Relaxed structures: In0.0625Al0.9375N/Al0.9375Ga0.0625N on GaN(0001)

Each layer is strained to the substrate's lattice, and an alloy is one quasirandom cell.

A superlattice of the two layers (Al45GaIn2N48), relaxed in r2SCAN:
96
Lattice="6.364 0 0 -3.182 5.5114 0 0 0 29.6635" pbc="T T T"
N 1.72 0.844 0.6
N 4.645 0.844 0.6
N 0 3.823 0.6
N 3.182 3.674 0.672
In 0 1.837 1.237
Al 3.182 1.824 1.227
Al -1.58 4.599 1.227
Al 1.58 4.599 1.227
N 3.182 1.832 3.153
N -1.586 4.595 3.153
N 1.586 4.595 3.153
N 0 1.837 3.369
Al 3.182 3.674 3.707
Al 1.608 0.909 3.769
Al 4.756 0.909 3.769
Al 0 3.694 3.769
N 3.182 3.674 5.613
N 1.604 0.911 5.664
N 4.76 0.911 5.664
N 0 3.689 5.664
Al 0 1.837 6.187
Al 3.182 1.846 6.201
Al -1.599 4.588 6.201
Al 1.599 4.588 6.201
N 0 1.837 8.115
N 3.182 1.853 8.09
N -1.604 4.585 8.09
N 1.604 4.585 8.09
Al 1.61 0.907 8.633
Al 4.754 0.907 8.633
Al 0 3.697 8.633
Al 3.182 3.674 8.675
N 1.719 0.844 10.52
N 4.645 0.845 10.52
N 0 3.822 10.52
N 3.182 3.674 10.6
In 0 1.837 11.16
Al 3.182 1.824 11.151
Al -1.58 4.599 11.151
Al 1.58 4.599 11.151
N 3.182 1.833 13.078
N -1.587 4.595 13.078
N 1.587 4.595 13.078
N 0 1.837 13.295
Al 3.182 3.674 13.64
Al 1.61 0.908 13.694
Al 4.754 0.908 13.694
Al 0 3.696 13.694
N 1.607 0.909 15.587
N 4.757 0.909 15.587
N 0 3.693 15.587
N 3.182 3.674 15.553
Al 0 1.837 16.094
Al 3.182 1.84 16.135
Al -1.594 4.591 16.135
Al 1.594 4.591 16.135
N 0 1.837 18.003
N 3.182 1.842 18.029
N -1.595 4.59 18.029
N 1.595 4.59 18.029
Al 1.587 0.921 18.565
Al 4.777 0.921 18.565
Al 0 3.669 18.565
Al 3.182 3.674 18.584
N 1.588 0.92 20.463
N 4.776 0.92 20.463
N 0 3.67 20.463
N 3.182 3.674 20.48
Al 0 1.837 21.02
Al 3.182 1.832 21.012
Al -1.586 4.596 21.012
Al 1.586 4.596 21.012
N 0 1.837 22.926
N 3.182 1.793 22.909
N -1.553 4.615 22.909
N 1.553 4.615 22.909
Al 1.589 0.92 23.481
Al 4.775 0.92 23.481
Al 0 3.672 23.481
Ga 3.182 3.674 23.473
N 1.589 0.92 25.386
N 4.775 0.92 25.386
N 0 3.672 25.386
N 3.182 3.674 25.425
Al 0 1.837 25.95
Al 3.182 1.837 25.938
Al -1.591 4.593 25.938
Al 1.591 4.593 25.938
N 3.182 1.845 27.829
N -1.597 4.589 27.829
N 1.597 4.589 27.829
N 0 1.837 27.867
Al 1.612 0.906 28.38
Al 4.752 0.906 28.38
Al 0 3.699 28.38
Al 3.182 3.674 28.403

A superlattice of the two layers (Al46GaInN48), relaxed in r2SCAN:
96
Lattice="6.364 0 0 -3.182 5.5114 0 0 0 29.6635" pbc="T T T"
N 0 1.837 0.671
N 3.182 1.836 0.67
N -1.59 4.593 0.67
N 1.59 4.593 0.67
Al 1.59 0.919 1.225
Al 4.774 0.919 1.225
Al 0 3.673 1.225
Al 3.182 3.674 1.217
N 1.589 0.92 3.132
N 4.775 0.92 3.132
N 0 3.672 3.132
N 3.182 3.674 3.114
Al 0 1.837 3.697
Al 3.182 1.843 3.677
Al -1.596 4.59 3.677
Al 1.596 4.59 3.677
N 0 1.837 5.618
N 3.182 1.848 5.575
N -1.6 4.587 5.575
N 1.6 4.587 5.575
Al 1.613 0.906 6.133
Al 4.751 0.906 6.133
Al 0 3.699 6.133
Al 3.182 3.674 6.162
N 1.719 0.844 8.023
N 4.645 0.844 8.023
N 0 3.823 8.023
N 3.182 3.674 8.098
In 0 1.837 8.669
Al 3.182 1.824 8.658
Al -1.58 4.599 8.658
Al 1.58 4.599 8.658
N 3.182 1.833 10.591
N -1.587 4.595 10.591
N 1.587 4.595 10.591
N 0 1.837 10.808
Al 1.609 0.908 11.213
Al 4.755 0.908 11.213
Al 0 3.695 11.213
Al 3.182 3.674 11.157
N 1.606 0.91 13.111
N 4.758 0.91 13.111
N 0 3.692 13.111
N 3.182 3.674 13.076
Al 0 1.837 13.626
Al 3.182 1.84 13.663
Al -1.594 4.591 13.663
Al 1.594 4.591 13.663
N 0 1.837 15.54
N 3.182 1.842 15.563
N -1.595 4.59 15.563
N 1.595 4.59 15.563
Al 1.587 0.921 16.105
Al 4.777 0.921 16.105
Al 0 3.67 16.105
Al 3.182 3.674 16.123
N 1.588 0.92 18.01
N 4.776 0.92 18.01
N 0 3.671 18.01
N 3.182 3.674 18.025
Al 0 1.837 18.573
Al 3.182 1.833 18.564
Al -1.587 4.595 18.564
Al 1.587 4.595 18.564
N 0 1.837 20.486
N 3.182 1.796 20.467
N -1.555 4.614 20.467
N 1.555 4.614 20.467
Al 1.591 0.919 21.042
Al 4.773 0.919 21.042
Al 0 3.674 21.042
Ga 3.182 3.674 21.044
N 1.591 0.919 22.952
N 4.773 0.919 22.952
N 0 3.674 22.952
N 3.182 3.674 23.01
Al 0 1.837 23.509
Al 3.182 1.831 23.519
Al -1.585 4.596 23.519
Al 1.585 4.596 23.519
N 0 1.837 25.416
N 3.182 1.833 25.422
N -1.587 4.595 25.422
N 1.587 4.595 25.422
Al 1.59 0.919 25.975
Al 4.774 0.919 25.975
Al 0 3.673 25.975
Al 3.182 3.674 25.968
N 1.59 0.919 27.878
N 4.774 0.919 27.878
N 0 3.673 27.878
N 3.182 3.674 27.875
Al 0 1.837 28.431
Al 3.182 1.837 28.43
Al -1.591 4.593 28.43
Al 1.591 4.593 28.43
